Relaxed crystal structures

BaGa2As2O7 (R32), relaxed in r2SCAN:
{"group": "R32", "cell": {"a": 5.357, "c": 25.048}, "sites": [["Ba", "3a", 0, 0, 0], ["Ga", "6c", 0, 0, 0.4296], ["As", "6c", 0, 0, 0.2302], ["O", "3b", 0, 0, 0.5], ["O", "18f", 0.019, 0.5953, 0.9336]]}

LuZnGaO4 (R3m), relaxed in r2SCAN:
{"group": "R3m", "cell": {"a": 3.381, "c": 25.354}, "sites": [["Lu", "3a", 0, 0, 0], ["Zn", "3a", 0, 0, 0.2142], ["Ga", "3a", 0, 0, 0.7841], ["O", "3a", 0, 0, 0.1176], ["O", "3a", 0, 0, 0.2917], ["O", "3a", 0, 0, 0.7087], ["O", "3a", 0, 0, 0.8607]]}
